Relaxed structures from a DFT study of the etch step *NiCl + *Cl → NiCl2(g) (the Ni is an adatom, and takes Cl from the terrace) on NiAl(110) with 6.5 Cl per nm² on its terrace

They can include metastable forms and reference structures, such as a clean host or a free molecule. Learned potentials proposed many of the starting structures, and made any amorphous part.

A slab (Al32Cl7Ni33), relaxed in r2SCAN+rVV10 with the first 32 atoms held:
72
Lattice="11.4299 0 0 -5.7149 8.0822 0 0 0 22.5" pbc="T T F"
Al 1.429 0 6
Al 4.286 0 6
Al 7.144 0 6
Al 10.001 0 6
Ni 0 2.021 6
Ni 2.857 2.021 6
Ni 5.715 2.021 6
Ni 8.572 2.021 6
Al -1.429 4.041 6
Al 1.429 4.041 6
Al 4.286 4.041 6
Al 7.144 4.041 6
Ni -2.857 6.062 6
Ni 0 6.062 6
Ni 2.857 6.062 6
Ni 5.715 6.062 6
Ni 0 0 8.021
Ni 2.857 0 8.021
Ni 5.715 0 8.021
Ni 8.572 0 8.021
Al -1.429 2.021 8.021
Al 1.429 2.021 8.021
Al 4.286 2.021 8.021
Al 7.144 2.021 8.021
Ni -2.857 4.041 8.021
Ni 0 4.041 8.021
Ni 2.858 4.041 8.021
Ni 5.715 4.041 8.021
Al -4.286 6.062 8.021
Al -1.429 6.062 8.021
Al 1.429 6.062 8.021
Al 4.286 6.062 8.021
Al 1.428 0.002 9.993
Al 4.283 0.004 9.995
Al 7.143 -0.001 9.994
Ni 0.016 1.996 10.046
Al -1.441 4.043 9.981
Al 1.423 4.044 9.987
Al 4.303 4.038 9.969
Al 7.15 4.044 10.003
Al 4.284 8.081 10.009
Ni 2.835 2.031 10.084
Ni 5.715 1.998 10.103
Ni 8.574 2.028 10.11
Ni -2.848 6.091 10.117
Ni 0.001 6.051 10.086
Ni 2.843 6.079 10.068
Ni 5.721 6.055 10.108
Ni 2.911 4.041 11.841
Ni 5.714 0.038 11.87
Ni 0.015 0.086 11.887
Ni -2.833 4.019 11.885
Ni -0.033 4.05 11.882
Ni 5.696 4.084 11.872
Ni 2.836 8.015 11.894
Ni -2.874 8.07 11.872
Al -1.4 2.058 12.14
Al 4.268 6.045 12.145
Al 4.268 2.035 12.159
Al 7.147 2.027 12.159
Al 1.404 2.115 12.227
Al 1.428 6.018 12.192
Al -4.29 6.069 12.165
Al -1.414 6.061 12.196
Ni 1.547 4.162 13.681
Cl 8.69 1.111 13.92
Cl 5.722 2.934 13.921
Cl 5.57 6.986 13.909
Cl -0.091 7.141 13.949
Cl 2.757 1.004 13.95
Cl -2.948 5.131 13.957
Cl 2.752 4.879 15.212

A slab (Al32Cl7Ni33), relaxed in r2SCAN+rVV10 with the first 32 atoms held:
72
Lattice="11.4299 0 0 -5.7149 8.0822 0 0 0 22.5" pbc="T T F"
Al 1.429 0 6
Al 4.286 0 6
Al 7.144 0 6
Al 10.001 0 6
Ni 0 2.021 6
Ni 2.857 2.021 6
Ni 5.715 2.021 6
Ni 8.572 2.021 6
Al -1.429 4.041 6
Al 1.429 4.041 6
Al 4.286 4.041 6
Al 7.144 4.041 6
Ni -2.857 6.062 6
Ni 0 6.062 6
Ni 2.857 6.062 6
Ni 5.715 6.062 6
Ni 0 0 8.021
Ni 2.857 0 8.021
Ni 5.715 0 8.021
Ni 8.572 0 8.021
Al -1.429 2.021 8.021
Al 1.429 2.021 8.021
Al 4.286 2.021 8.021
Al 7.144 2.021 8.021
Ni -2.857 4.041 8.021
Ni 0 4.041 8.021
Ni 2.858 4.041 8.021
Ni 5.715 4.041 8.021
Al -4.286 6.062 8.021
Al -1.429 6.062 8.021
Al 1.429 6.062 8.021
Al 4.286 6.062 8.021
Al 1.442 0.011 9.992
Ni 5.69 1.993 10.041
Al -1.448 4.036 10.017
Al 1.439 4.041 9.988
Al 4.276 4.049 9.983
Al 7.189 4.02 9.973
Al -1.448 8.071 10.02
Al 1.403 8.071 9.994
Al 4.296 8.075 9.989
Ni 0.011 2.03 10.084
Ni 2.879 2.031 10.117
Ni 8.571 1.986 10.097
Ni -2.889 6.064 10.123
Ni -0.016 6.059 10.107
Ni 2.84 6.056 10.068
Ni 5.761 6.067 10.075
Ni 8.548 0.034 11.85
Ni 5.78 3.976 11.783
Ni 5.69 0.058 11.923
Ni -0.001 4.039 11.862
Ni 2.907 4.059 11.945
Ni -5.682 8.039 11.867
Ni -2.903 8.026 11.927
Ni -2.874 4.078 11.968
Al 4.28 6.083 12.041
Al -1.439 2.039 12.121
Al 1.435 2.013 12.119
Al 7.116 2.004 12.128
Al -1.467 6.019 12.135
Al 1.426 6.093 12.134
Al 4.318 2.112 12.223
Al 7.078 6.024 12.348
Ni 4.754 4.531 13.667
Cl 1.323 4.075 13.782
Cl -0.216 1.089 13.889
Cl -0.356 6.962 13.938
Cl 2.883 7.099 13.915
Cl 3.032 1.11 13.95
Cl 8.306 2.87 13.97
Cl 6.384 5.665 14.601

A slab (Al32Cl7Ni33), relaxed in r2SCAN+rVV10 with the first 32 atoms held:
72
Lattice="11.4299 0 0 -5.7149 8.0822 0 0 0 22.5" pbc="T T F"
Al 1.429 0 6
Al 4.286 0 6
Al 7.144 0 6
Al 10.001 0 6
Ni 0 2.021 6
Ni 2.857 2.021 6
Ni 5.715 2.021 6
Ni 8.572 2.021 6
Al -1.429 4.041 6
Al 1.429 4.041 6
Al 4.286 4.041 6
Al 7.144 4.041 6
Ni -2.857 6.062 6
Ni 0 6.062 6
Ni 2.857 6.062 6
Ni 5.715 6.062 6
Ni 0 0 8.021
Ni 2.857 0 8.021
Ni 5.715 0 8.021
Ni 8.572 0 8.021
Al -1.429 2.021 8.021
Al 1.429 2.021 8.021
Al 4.286 2.021 8.021
Al 7.144 2.021 8.021
Ni -2.857 4.041 8.021
Ni 0 4.041 8.021
Ni 2.858 4.041 8.021
Ni 5.715 4.041 8.021
Al -4.286 6.062 8.021
Al -1.429 6.062 8.021
Al 1.429 6.062 8.021
Al 4.286 6.062 8.021
Al 1.417 0.008 9.998
Al 7.152 0 9.994
Al -1.463 4.047 9.96
Al 1.444 4.032 9.967
Al 4.305 4.035 9.983
Al 7.142 4.032 10.006
Ni 2.846 6.08 10.044
Al -1.427 8.077 9.993
Al 4.283 8.077 10.008
Ni -0.033 2.007 10.093
Ni 2.874 2.028 10.071
Ni 5.724 1.987 10.133
Ni -2.867 6.081 10.104
Ni 0.024 6.057 10.066
Ni 5.712 6.051 10.109
Ni 8.585 2.023 10.156
Ni -0.044 4.075 11.771
Ni 5.725 0.003 11.866
Ni -0.015 0.064 11.9
Ni 2.889 4.034 11.878
Ni 8.594 3.974 11.89
Ni 5.697 4.061 11.886
Ni -2.861 8.043 11.868
Ni 2.847 7.978 11.889
Al 1.449 2.042 12.096
Al -1.417 6.041 12.139
Al 4.258 6.013 12.146
Al 7.135 6.06 12.15
Al 4.272 2.021 12.207
Al 7.149 2.004 12.204
Al 1.455 5.946 12.22
Al -1.368 2.07 12.37
Ni 1.262 3.812 13.636
Cl 8.463 0.93 13.944
Cl -2.916 5.15 13.919
Cl 0.047 7.002 13.942
Cl 5.554 6.978 13.935
Cl 2.97 0.928 13.958
Cl 5.761 2.992 13.974
Cl -0.343 2.751 14.594

A slab (Al32Cl5Ni32), relaxed in r2SCAN+rVV10 with the first 32 atoms held:
69
Lattice="11.4299 0 0 -5.7149 8.0822 0 0 0 22.5" pbc="T T F"
Al 1.429 0 6
Al 4.286 0 6
Al 7.144 0 6
Al 10.001 0 6
Ni 0 2.021 6
Ni 2.857 2.021 6
Ni 5.715 2.021 6
Ni 8.572 2.021 6
Al -1.429 4.041 6
Al 1.429 4.041 6
Al 4.286 4.041 6
Al 7.144 4.041 6
Ni -2.857 6.062 6
Ni 0 6.062 6
Ni 2.857 6.062 6
Ni 5.715 6.062 6
Ni 0 0 8.021
Ni 2.857 0 8.021
Ni 5.715 0 8.021
Ni 8.572 0 8.021
Al -1.429 2.021 8.021
Al 1.429 2.021 8.021
Al 4.286 2.021 8.021
Al 7.144 2.021 8.021
Ni -2.857 4.041 8.021
Ni 0 4.041 8.021
Ni 2.858 4.041 8.021
Ni 5.715 4.041 8.021
Al -4.286 6.062 8.021
Al -1.429 6.062 8.021
Al 1.429 6.062 8.021
Al 4.286 6.062 8.021
Al 4.285 0.009 9.992
Al 7.15 0.021 10.006
Al 9.981 0.008 10.036
Al 1.425 4.049 9.976
Al -1.413 4.052 10.005
Al 4.272 4.053 9.997
Al 7.147 4.055 10.024
Ni 0.019 6.055 9.981
Ni 2.829 6.099 10.028
Al -4.274 8.077 10.019
Ni 0.013 1.991 10.053
Ni 2.838 2.037 10.069
Ni 5.708 2.029 10.059
Ni 8.586 2.053 10.114
Ni -2.836 6.082 10.097
Ni 5.703 6.056 10.1
Ni 5.707 0.01 11.859
Ni 0.013 0.058 11.892
Ni -2.801 4.031 11.891
Ni 0.064 4.058 11.889
Ni 2.808 4.069 11.869
Ni 5.653 4.076 11.889
Ni -2.797 8.067 11.907
Ni 2.777 8.056 11.958
Al 4.272 2.033 12.118
Al 7.127 2.026 12.127
Al -4.277 6.06 12.138
Al -1.358 6.076 12.133
Al 4.231 6.051 12.117
Al -1.382 2.068 12.162
Al 1.422 2.073 12.177
Al 1.395 6.064 12.163
Cl 5.802 2.893 13.939
Cl -2.844 5.171 13.942
Cl 5.611 6.94 13.909
Cl 2.652 1.123 13.977
Cl 8.89 1.172 13.987

A slab (Al32Cl7Ni33), relaxed in r2SCAN+rVV10 with the first 32 atoms held:
72
Lattice="11.4299 0 0 -5.7149 8.0822 0 0 0 22.5" pbc="T T F"
Al 1.429 0 6
Al 4.286 0 6
Al 7.144 0 6
Al 10.001 0 6
Ni 0 2.021 6
Ni 2.857 2.021 6
Ni 5.715 2.021 6
Ni 8.572 2.021 6
Al -1.429 4.041 6
Al 1.429 4.041 6
Al 4.286 4.041 6
Al 7.144 4.041 6
Ni -2.857 6.062 6
Ni 0 6.062 6
Ni 2.857 6.062 6
Ni 5.715 6.062 6
Ni 0 0 8.021
Ni 2.857 0 8.021
Ni 5.715 0 8.021
Ni 8.572 0 8.021
Al -1.429 2.021 8.021
Al 1.429 2.021 8.021
Al 4.286 2.021 8.021
Al 7.144 2.021 8.021
Ni -2.857 4.041 8.021
Ni 0 4.041 8.021
Ni 2.858 4.041 8.021
Ni 5.715 4.041 8.021
Al -4.286 6.062 8.021
Al -1.429 6.062 8.021
Al 1.429 6.062 8.021
Al 4.286 6.062 8.021
Al 10.007 0.008 9.955
Ni 0.017 2.026 10.045
Al -1.41 4.038 10.03
Al 1.417 4.025 9.999
Al 4.269 4.036 9.996
Al 7.127 4.026 9.994
Al -1.418 8.045 10.039
Al -4.262 8.063 10.002
Al 1.422 8.077 10.026
Ni 2.897 1.996 10.066
Ni 5.68 2.003 10.107
Ni 8.557 2.009 10.073
Ni -2.861 6.02 10.078
Ni 0.037 6.045 10.131
Ni 2.834 6.075 10.051
Ni 5.701 6.068 10.056
Ni 5.717 8.072 11.846
Ni 5.674 4.004 11.865
Ni 8.54 4.025 11.895
Ni 2.804 4.07 11.886
Ni -2.861 8.068 11.937
Ni 2.949 8.061 11.878
Ni 5.738 0.038 11.969
Al 1.457 1.951 12.03
Al -1.406 2.079 12.018
Ni 0.044 4.037 12.041
Al 4.261 6.004 12.046
Al 7.121 2.004 12.1
Al -1.451 6.003 12.083
Al 7.118 6.069 12.105
Al 4.256 2.024 12.243
Al 1.472 6.058 12.181
Cl 10.065 0.54 13.749
Cl 5.576 5.362 13.902
Cl -2.632 6.824 13.947
Cl 7.951 3.048 13.963
Ni 1.996 3.179 13.966
Cl 0.759 7.27 14.008
Cl 0.024 3.856 14.352
Cl 3.888 2.343 14.516

A slab (Al32Cl7Ni33), relaxed in r2SCAN+rVV10 with the first 32 atoms held:
72
Lattice="11.4299 0 0 -5.7149 8.0822 0 0 0 22.5" pbc="T T F"
Al 1.429 0 6
Al 4.286 0 6
Al 7.144 0 6
Al 10.001 0 6
Ni 0 2.021 6
Ni 2.857 2.021 6
Ni 5.715 2.021 6
Ni 8.572 2.021 6
Al -1.429 4.041 6
Al 1.429 4.041 6
Al 4.286 4.041 6
Al 7.144 4.041 6
Ni -2.857 6.062 6
Ni 0 6.062 6
Ni 2.857 6.062 6
Ni 5.715 6.062 6
Ni 0 0 8.021
Ni 2.857 0 8.021
Ni 5.715 0 8.021
Ni 8.572 0 8.021
Al -1.429 2.021 8.021
Al 1.429 2.021 8.021
Al 4.286 2.021 8.021
Al 7.144 2.021 8.021
Ni -2.857 4.041 8.021
Ni 0 4.041 8.021
Ni 2.858 4.041 8.021
Ni 5.715 4.041 8.021
Al -4.286 6.062 8.021
Al -1.429 6.062 8.021
Al 1.429 6.062 8.021
Al 4.286 6.062 8.021
Al 4.301 0.003 9.978
Al 7.138 0.024 10.03
Al 9.983 0.006 10.017
Ni 0.001 2.003 10.05
Ni 2.888 2.021 10.025
Al -1.425 4.048 9.998
Al 1.43 4.039 9.979
Al 4.304 4.067 9.997
Al 7.125 4.057 10.036
Al -4.285 8.077 9.995
Ni 5.695 2.031 10.123
Ni 8.559 2.051 10.076
Ni -2.848 6.081 10.103
Ni 0.022 6.069 10.093
Ni 2.814 6.079 10.071
Ni 5.718 6.058 10.078
Ni 0.01 0.02 11.892
Ni 2.884 0.019 11.862
Ni 8.553 0.009 11.947
Ni -2.853 4.037 11.902
Ni 2.867 4.006 11.859
Ni 0.045 4.07 11.864
Ni -0.041 8.042 11.926
Al 1.44 2.042 12.033
Ni 5.685 4.048 12.043
Al 4.251 6.108 12.036
Al -1.407 2.017 12.074
Al 4.242 2.09 12.106
Al 7.163 2.071 12.1
Al -1.405 6.03 12.095
Al 7.141 6.06 12.125
Al 1.444 6.051 12.236
Cl 4.38 0.572 13.839
Cl 0.027 2.755 13.885
Ni 3.76 4.769 13.93
Cl 8.106 1.143 13.992
Cl -2.368 5.1 13.968
Cl -5.001 7.286 13.958
Cl 5.645 3.869 14.357
Cl 1.914 5.682 14.497

A slab (Al32Cl7Ni33), relaxed in r2SCAN+rVV10 with the first 32 atoms held:
72
Lattice="11.4299 0 0 -5.7149 8.0822 0 0 0 22.5" pbc="T T F"
Al 1.429 0 6
Al 4.286 0 6
Al 7.144 0 6
Al 10.001 0 6
Ni 0 2.021 6
Ni 2.857 2.021 6
Ni 5.715 2.021 6
Ni 8.572 2.021 6
Al -1.429 4.041 6
Al 1.429 4.041 6
Al 4.286 4.041 6
Al 7.144 4.041 6
Ni -2.857 6.062 6
Ni 0 6.062 6
Ni 2.857 6.062 6
Ni 5.715 6.062 6
Ni 0 0 8.021
Ni 2.857 0 8.021
Ni 5.715 0 8.021
Ni 8.572 0 8.021
Al -1.429 2.021 8.021
Al 1.429 2.021 8.021
Al 4.286 2.021 8.021
Al 7.144 2.021 8.021
Ni -2.857 4.041 8.021
Ni 0 4.041 8.021
Ni 2.858 4.041 8.021
Ni 5.715 4.041 8.021
Al -4.286 6.062 8.021
Al -1.429 6.062 8.021
Al 1.429 6.062 8.021
Al 4.286 6.062 8.021
Al 4.277 4.015 9.945
Al 9.986 0.014 10.009
Ni 2.859 1.99 10.028
Al -1.423 4.032 10.01
Al 1.436 4.026 9.985
Al 7.158 4.034 9.975
Ni 5.661 6.07 10.048
Al -4.284 8.057 9.972
Al -1.41 8.071 10.04
Al 1.429 8.07 10.045
Ni 0.008 1.99 10.099
Ni 5.724 1.992 10.089
Ni 8.533 2.027 10.131
Ni 0.022 6.034 10.113
Ni -2.849 6.062 10.076
Ni 2.88 6.077 10.082
Ni 2.929 4.048 11.85
Ni 5.691 4.102 11.778
Ni 0.05 4.037 11.886
Ni 8.558 4.003 11.907
Ni 2.904 8.032 11.938
Ni -5.689 8.068 11.86
Ni -2.885 8.081 11.916
Ni 5.72 0.008 11.973
Al 7.108 5.984 12.028
Al -1.433 2.035 12.095
Al 1.482 2.046 12.085
Al 4.248 1.988 12.125
Al 1.47 6.013 12.145
Al -1.421 6.063 12.121
Al 7.047 2.097 12.293
Al 4.256 5.987 12.38
Ni 4.571 3.699 13.721
Cl -4.325 7.574 13.745
Cl -2.313 4.96 13.945
Cl 9.25 0.967 13.953
Cl 0.631 3.04 13.964
Cl 0.568 7.025 14
Cl 6.33 2.552 14.488
Cl 4.318 5.76 14.661
